Relaxed structures: I41/amd HfSiO4(100) on P-3m1 ZrSe2(0001)

2 cells of HfSiO4(100) on 6 of ZrSe2(0001), with [010] along [1-100]; the film is strained by +0.3% and −4.5% in the plane and +1.7% along its normal. The learned potential PET-MAD placed the film on the substrate, for up to three pairs of terminations. DFT then relaxed up to 6 Å on each side of the interface, with the rest of the substrate held and the rest of the film rigid, and the same atoms of each slab alone.

The interface (24 Hf, 96 O, 48 Se, 24 Si and 24 Zr atoms), relaxed in r2SCAN+rVV10:
216
Lattice="0 6.5747 0 -11.3877 0 0 0 0 57.6" pbc="T T F"
Se -9.488 1.095 7.155
Se -5.692 1.095 7.155
Se -1.897 1.095 7.155
Se -11.386 4.383 7.155
Se -7.59 4.383 7.155
Se -3.795 4.383 7.155
Zr -9.495 3.279 8.717
Zr -5.699 3.279 8.717
Zr -1.903 3.279 8.717
Zr -7.597 6.566 8.717
Zr -3.801 6.566 8.717
Zr -0.005 6.566 8.717
Se -7.593 2.193 10.275
Se -3.797 2.193 10.275
Se -0.002 2.193 10.275
Se -9.491 5.48 10.275
Se -5.695 5.48 10.275
Se -1.899 5.48 10.275
Se -9.49 1.096 13.293
Se -5.694 1.096 13.293
Se -1.898 1.096 13.293
Se -7.592 4.383 13.293
Se -3.796 4.383 13.293
Se 0 4.383 13.293
Zr -7.592 0 14.861
Zr -3.796 0 14.861
Zr 0 0 14.861
Zr -9.49 3.287 14.861
Zr -5.694 3.287 14.861
Zr -1.898 3.287 14.861
Se -7.592 2.192 16.428
Se -3.796 2.192 16.428
Se 0 2.192 16.428
Se -9.49 5.479 16.428
Se -5.694 5.479 16.428
Se -1.898 5.479 16.428
Se -9.49 1.096 19.486
Se -5.694 1.096 19.486
Se -1.898 1.096 19.486
Se -7.592 4.383 19.486
Se -3.796 4.383 19.486
Se 0 4.383 19.486
Zr -7.592 0 21.053
Zr -3.796 0 21.053
Zr 0 0 21.053
Zr -9.49 3.287 21.053
Zr -5.694 3.287 21.053
Zr -1.898 3.287 21.053
Se -7.592 2.192 22.621
Se -3.796 2.192 22.621
Se 0 2.192 22.621
Se -9.49 5.479 22.621
Se -5.694 5.479 22.621
Se -1.898 5.479 22.621
Se -9.488 1.076 25.645
Se -5.691 1.101 25.65
Se -1.9 1.085 25.641
Se -11.384 4.372 25.641
Se -3.796 4.363 25.645
Se -7.593 4.389 25.65
Zr -7.584 0.003 27.218
Zr -9.491 3.269 27.203
Zr -5.699 3.29 27.217
Zr -1.89 3.27 27.21
Zr -3.793 6.556 27.203
Zr -0.007 6.557 27.21
Se -11.382 2.167 28.756
Se -7.598 2.2 28.76
Se -3.793 2.182 28.805
Se -9.491 5.469 28.805
Se -5.686 5.487 28.76
Se -1.901 5.454 28.756
O -1.464 0.565 31.347
O -0.432 3.852 31.347
O -7.157 0.53 31.351
O -6.127 3.816 31.35
Si -5.988 0.541 32.436
Si -0.295 0.552 32.432
O -10.575 1.741 32.428
O -4.883 1.733 32.446
O -8.403 2.639 32.431
O -2.708 2.648 32.443
Si -7.296 3.828 32.435
Si -1.602 3.84 32.432
O -8.402 5.02 32.444
O -2.71 5.029 32.427
O -10.576 5.935 32.442
O -4.881 5.926 32.43
Hf -8.757 0.543 32.618
Hf -3.063 0.55 32.616
Hf -10.222 3.838 32.616
Hf -4.527 3.83 32.617
O -6.906 0.543 33.796
O -1.212 0.548 33.794
O -6.379 3.832 33.796
O -0.685 3.837 33.793
O -9.156 0.548 34.663
O -3.462 0.542 34.663
O -9.823 3.831 34.662
O -4.128 3.837 34.663
Si -10.191 0.546 35.894
Hf -7.334 0.546 35.883
Si -4.497 0.546 35.894
Hf -1.64 0.546 35.882
O -11.219 1.773 35.885
O -5.524 1.773 35.883
O -7.76 2.606 35.885
O -2.067 2.606 35.882
Si -8.788 3.833 35.894
Hf -5.95 3.833 35.883
Si -3.094 3.833 35.894
Hf -0.257 3.833 35.882
O -7.762 5.061 35.886
O -2.066 5.06 35.888
O -11.217 5.893 35.886
O -5.524 5.893 35.889
O -9.185 0.549 37.134
O -3.491 0.549 37.134
O -9.793 3.829 37.134
O -4.099 3.829 37.134
O -6.948 0.547 37.978
O -1.254 0.547 37.978
O -6.337 3.832 37.976
O -0.643 3.832 37.976
Hf -8.781 0.546 39.222
Si -5.939 0.545 39.222
Hf -3.087 0.546 39.222
Si -0.245 0.545 39.222
O -10.612 1.778 39.222
O -4.918 1.778 39.222
O -8.367 2.602 39.224
O -2.674 2.602 39.224
Hf -10.197 3.833 39.222
Si -7.345 3.833 39.222
Hf -4.503 3.833 39.222
Si -1.651 3.833 39.222
O -8.368 5.063 39.221
O -2.674 5.063 39.221
O -10.61 5.889 39.22
O -4.916 5.889 39.22
O -6.946 0.542 40.467
O -1.252 0.542 40.467
O -6.338 3.837 40.467
O -0.644 3.837 40.467
O -9.184 0.544 41.309
O -3.49 0.544 41.309
O -9.795 3.834 41.312
O -4.101 3.834 41.312
Si -10.191 0.545 42.555
Hf -7.35 0.546 42.555
Si -4.498 0.545 42.555
Hf -1.656 0.546 42.555
O -11.215 1.776 42.554
O -5.521 1.776 42.554
O -7.763 2.602 42.553
O -2.069 2.602 42.553
Si -8.786 3.833 42.555
Hf -5.934 3.833 42.555
Si -3.092 3.833 42.555
Hf -0.24 3.833 42.555
O -7.765 5.066 42.556
O -2.071 5.066 42.556
O -11.214 5.889 42.557
O -5.52 5.889 42.557
O -9.185 0.549 43.8
O -3.491 0.549 43.8
O -9.793 3.829 43.8
O -4.099 3.829 43.8
O -6.948 0.547 44.645
O -1.254 0.547 44.645
O -6.337 3.832 44.643
O -0.643 3.832 44.643
Hf -8.798 0.546 45.898
Si -5.942 0.545 45.884
Hf -3.104 0.546 45.898
Si -0.248 0.545 45.884
O -10.609 1.772 45.892
O -4.915 1.772 45.892
O -8.371 2.606 45.892
O -2.677 2.606 45.892
Hf -10.18 3.833 45.897
Si -7.343 3.832 45.883
Hf -4.487 3.833 45.897
Si -1.649 3.832 45.883
O -8.37 5.059 45.887
O -2.676 5.059 45.887
O -10.608 5.893 45.889
O -4.915 5.893 45.889
O -6.975 0.543 47.116
O -1.281 0.543 47.116
O -6.311 3.834 47.115
O -0.617 3.834 47.115
O -9.226 0.543 47.989
O -3.532 0.543 47.989
O -9.752 3.834 47.989
O -4.058 3.834 47.989
Hf -7.385 0.544 49.159
Hf -1.691 0.544 49.159
Hf -5.901 3.832 49.158
Hf -0.207 3.832 49.158
Si -10.14 0.543 49.358
Si -4.446 0.543 49.358
O -11.248 1.735 49.354
O -5.554 1.735 49.354
O -7.73 2.64 49.356
O -2.036 2.64 49.356
Si -8.839 3.831 49.358
Si -3.145 3.831 49.358
O -7.73 5.023 49.358
O -2.036 5.023 49.358
O -11.25 5.928 49.36
O -5.556 5.928 49.36
O -8.973 0.545 50.445
O -3.28 0.545 50.445
O -10.006 3.832 50.444
O -4.312 3.832 50.444

The strained slab of I41/amd HfSiO4(100) alone (24 Hf, 96 O and 24 Si atoms), relaxed in r2SCAN+rVV10:
144
Lattice="0 6.5747 0 -11.3877 0 0 0 0 33.6" pbc="T T F"
O -7.163 0.544 7.252
O -1.47 0.544 7.252
O -6.12 3.831 7.251
O -0.426 3.831 7.251
Si -5.991 0.544 8.333
Si -0.297 0.544 8.333
O -10.574 1.733 8.338
O -4.88 1.733 8.339
O -8.403 2.642 8.339
O -2.71 2.642 8.338
Si -7.293 3.831 8.332
Si -1.599 3.831 8.332
O -8.403 5.02 8.337
O -2.709 5.021 8.338
O -10.574 5.93 8.338
O -4.88 5.93 8.337
Hf -8.753 0.544 8.53
Hf -3.059 0.544 8.53
Hf -10.225 3.832 8.53
Hf -4.531 3.832 8.53
O -6.902 0.543 9.701
O -1.208 0.544 9.701
O -6.382 3.833 9.701
O -0.688 3.832 9.701
O -9.154 0.544 10.575
O -3.46 0.544 10.575
O -9.824 3.833 10.575
O -4.13 3.833 10.575
Si -10.19 0.545 11.806
Hf -7.332 0.545 11.792
Si -4.496 0.545 11.805
Hf -1.639 0.545 11.792
O -11.218 1.772 11.795
O -5.524 1.772 11.795
O -7.76 2.605 11.795
O -2.066 2.605 11.795
Si -8.788 3.832 11.805
Hf -5.951 3.832 11.791
Si -3.094 3.832 11.805
Hf -0.258 3.832 11.791
O -7.761 5.059 11.798
O -2.067 5.059 11.798
O -11.217 5.892 11.799
O -5.523 5.892 11.799
O -9.185 0.548 13.045
O -3.491 0.548 13.045
O -9.793 3.829 13.045
O -4.099 3.829 13.045
O -6.948 0.546 13.889
O -1.254 0.546 13.889
O -6.337 3.831 13.887
O -0.643 3.831 13.887
Hf -8.78 0.545 15.133
Si -5.939 0.545 15.133
Hf -3.087 0.545 15.133
Si -0.245 0.545 15.133
O -10.611 1.778 15.133
O -4.918 1.778 15.133
O -8.367 2.601 15.135
O -2.673 2.601 15.135
Hf -10.197 3.832 15.133
Si -7.344 3.832 15.133
Hf -4.503 3.832 15.133
Si -1.65 3.832 15.133
O -8.368 5.062 15.132
O -2.674 5.062 15.132
O -10.61 5.888 15.131
O -4.916 5.888 15.131
O -6.946 0.541 16.378
O -1.252 0.541 16.378
O -6.338 3.836 16.378
O -0.644 3.836 16.378
O -9.184 0.544 17.221
O -3.49 0.544 17.221
O -9.795 3.833 17.223
O -4.101 3.833 17.223
Si -10.191 0.545 18.466
Hf -7.35 0.545 18.466
Si -4.497 0.545 18.466
Hf -1.656 0.545 18.466
O -11.215 1.775 18.465
O -5.521 1.775 18.465
O -7.763 2.601 18.464
O -2.069 2.601 18.464
Si -8.785 3.832 18.467
Hf -5.933 3.832 18.466
Si -3.092 3.832 18.467
Hf -0.24 3.832 18.466
O -7.765 5.065 18.467
O -2.071 5.065 18.467
O -11.214 5.889 18.468
O -5.52 5.889 18.468
O -9.185 0.548 19.712
O -3.491 0.548 19.712
O -9.793 3.829 19.711
O -4.099 3.829 19.711
O -6.948 0.546 20.556
O -1.254 0.546 20.556
O -6.337 3.831 20.554
O -0.643 3.831 20.554
Hf -8.798 0.545 21.809
Si -5.941 0.544 21.795
Hf -3.104 0.545 21.809
Si -0.247 0.544 21.795
O -10.608 1.772 21.803
O -4.915 1.772 21.803
O -8.371 2.605 21.803
O -2.677 2.605 21.803
Hf -10.18 3.833 21.808
Si -7.343 3.831 21.794
Hf -4.486 3.833 21.808
Si -1.649 3.831 21.794
O -8.37 5.058 21.798
O -2.676 5.058 21.798
O -10.608 5.892 21.8
O -4.914 5.892 21.8
O -6.975 0.542 23.027
O -1.281 0.542 23.027
O -6.311 3.833 23.026
O -0.617 3.833 23.026
O -9.226 0.542 23.901
O -3.532 0.542 23.901
O -9.751 3.833 23.9
O -4.058 3.833 23.9
Hf -7.385 0.544 25.07
Hf -1.691 0.544 25.07
Hf -5.9 3.831 25.069
Hf -0.206 3.831 25.069
Si -10.14 0.542 25.27
Si -4.446 0.542 25.27
O -11.247 1.734 25.265
O -5.553 1.734 25.265
O -7.73 2.64 25.267
O -2.036 2.64 25.267
Si -8.839 3.831 25.269
Si -3.145 3.831 25.269
O -7.73 5.022 25.269
O -2.036 5.022 25.269
O -11.25 5.927 25.271
O -5.556 5.927 25.271
O -8.973 0.545 26.357
O -3.279 0.545 26.357
O -10.005 3.831 26.355
O -4.312 3.831 26.355
